Relaxed structures from a DFT study of Cl substituting for Co at the Σ11 (113)[1-10] symmetric tilt grain boundary in fluorite CoSi2

They can include metastable forms and reference structures, such as a clean host or a free molecule. Learned potentials proposed many of the starting structures, and made any amorphous part.

A bicrystal and its third vector (ClCo59Si120), relaxed in r2SCAN:
180
Lattice="9.3966 6.233 0.0088 -5.638 6.233 0.0053 0.0057 0.0256 24.2763" pbc="T T T"
Si -1.754 3.028 0.029
Si 1.755 2.995 0.04
Si 3.635 9.231 0.039
Si 0.129 9.26 0.041
Si -3.771 4.723 1.097
Si 3.746 4.721 1.104
Si 0.015 4.782 1.126
Si 1.894 11.018 1.138
Si -1.888 6.444 1.388
Si 5.631 6.443 1.383
Si 0.011 0.154 1.483
Si 1.89 6.385 1.496
Co -1.871 4.111 2.023
Co 5.647 4.11 2.03
Co 1.873 4.044 2.055
Co 3.751 10.28 2.053
Si 1.884 1.767 2.302
Si -0.002 8.032 2.294
Si 3.765 8 2.292
Si 7.52 8.033 2.293
Si -0.01 3.487 3.28
Si 3.773 3.486 3.274
Si 1.871 9.722 3.29
Si 5.648 9.72 3.273
Co 0 1.211 3.482
Co -1.872 7.44 3.464
Co 1.879 7.445 3.49
Co 5.644 7.439 3.455
Si -1.881 5.2 4.048
Si 1.877 5.192 4.049
Si 3.761 11.427 4.048
Si 5.643 5.198 4.054
Si 3.769 6.878 4.73
Si 7.512 6.889 4.749
Si -3.749 6.885 4.751
Si -0.003 6.886 4.753
Co -3.759 4.625 5.237
Co -0.001 4.63 5.249
Co 3.76 4.626 5.248
Co 1.885 10.864 5.263
Si 1.878 8.565 5.548
Si 5.644 8.555 5.549
Si -0.006 2.328 5.552
Si -1.883 8.554 5.561
Si 1.882 4.037 6.43
Si -1.884 4.052 6.43
Si 5.64 4.053 6.434
Si 3.766 10.291 6.438
Co 3.766 7.983 6.737
Co 1.872 1.752 6.761
Co -0.003 7.997 6.769
Co 7.515 7.992 6.771
Si -3.777 5.736 7.233
Si -0.013 5.731 7.236
Si 3.769 5.727 7.239
Si 7.538 5.738 7.248
Si 1.886 7.453 7.909
Si -0.001 1.19 7.96
Si -1.886 7.429 7.965
Si 5.636 7.423 7.971
Co 1.88 5.148 8.489
Co -1.9 5.186 8.479
Co 5.661 5.174 8.491
Co 3.761 11.401 8.53
Si -1.9 2.896 8.738
Si 3.772 9.092 8.691
Si 1.875 2.88 8.753
Si 0.005 9.121 8.753
Si -3.692 4.598 9.687
Si -0.075 4.594 9.66
Si 3.827 4.563 9.664
Si 1.827 10.848 9.682
Co -0.014 2.327 9.995
Co -1.877 8.522 10.011
Co 5.598 8.535 10.036
Co 1.919 8.556 10.066
Si 1.863 6.375 10.189
Si 0.006 0.069 10.521
Si -1.952 6.19 10.548
Si 5.685 6.154 10.564
Co 3.751 10.247 10.805
Si 1.872 1.683 10.973
Si 3.792 7.747 11.005
Si -0.004 7.862 10.975
Si 7.489 7.897 10.966
Co -0.276 5.662 12.037
Si -0.298 3.228 12.103
Si 4.061 3.183 12.121
Cl 1.891 4.99 12.111
Co 4.078 5.558 12.122
Co -3.855 5.664 12.09
Co 7.628 5.711 12.088
Si 2.025 9.548 12.175
Si 5.505 9.507 12.165
Si 1.869 1.621 13.223
Si 7.534 7.812 13.248
Si 3.809 7.71 13.272
Si -0.022 7.754 13.253
Si -1.951 6.12 13.6
Si 5.72 6.094 13.644
Si 3.778 12.409 13.65
Si 1.905 6.278 14.021
Co 0.004 2.279 14.188
Co 5.649 8.446 14.189
Co -1.882 8.456 14.201
Co 1.896 8.452 14.168
Si -3.758 4.511 14.439
Si -0.065 4.522 14.544
Si 3.842 4.489 14.549
Si 1.91 10.75 14.466
Si -1.891 2.822 15.448
Si 1.887 2.8 15.453
Si 0.014 9.038 15.459
Si 3.782 9.045 15.451
Co 3.771 11.324 15.646
Co -1.916 5.108 15.667
Co 1.89 5.065 15.725
Co 5.695 5.081 15.69
Si 0.011 1.118 16.193
Si 5.657 7.34 16.226
Si -1.877 7.35 16.233
Si 1.894 7.374 16.299
Si -3.769 5.646 16.941
Si -0.02 5.656 16.932
Si 7.549 5.661 16.931
Si 3.797 5.642 16.961
Co 1.881 1.667 17.435
Co 0.004 7.913 17.442
Co 3.78 7.91 17.436
Co 7.536 7.914 17.427
Si -1.884 3.979 17.737
Si 3.782 10.21 17.736
Si 1.896 3.955 17.771
Si 5.653 3.973 17.759
Si 0.008 2.247 18.613
Si -1.875 8.472 18.636
Si 1.893 8.485 18.637
Si 5.656 8.475 18.629
Co 0.007 4.553 18.92
Co 1.902 10.788 18.931
Co -3.749 4.539 18.959
Co 3.772 4.538 18.969
Si -3.751 6.798 19.439
Si 0.017 6.799 19.44
Si 3.77 6.798 19.434
Si 7.537 6.803 19.429
Si -1.866 5.111 20.145
Si 1.884 5.111 20.15
Si 5.661 5.11 20.151
Si 3.769 11.343 20.152
Co 0.013 1.124 20.687
Co -1.865 7.345 20.702
Co 5.654 7.345 20.694
Co 1.893 7.357 20.699
Si 0.004 3.436 20.864
Si 3.779 3.4 20.938
Si 5.656 9.634 20.935
Si 1.888 9.675 20.878
Si 1.961 1.677 21.867
Si -0.067 7.933 21.895
Si 3.844 7.91 21.87
Si 7.452 7.932 21.888
Co -1.841 4.012 22.199
Co 1.862 3.96 22.193
Co 5.679 4.014 22.207
Co 3.741 10.192 22.194
Si -5.601 6.239 22.667
Si 1.915 6.239 22.678
Si -1.877 6.381 22.806
Si 5.64 6.381 22.798
Co 0.01 2.279 22.957
Co 1.89 8.512 22.967
Si -3.753 4.579 23.141
Si 3.766 4.581 23.149
Si 0.012 4.746 23.139
Si 1.893 10.981 23.153
Co -3.822 6.879 24.207
Co 3.699 6.88 24.203
Co 0.073 6.94 24.258
Co 7.589 6.942 24.253
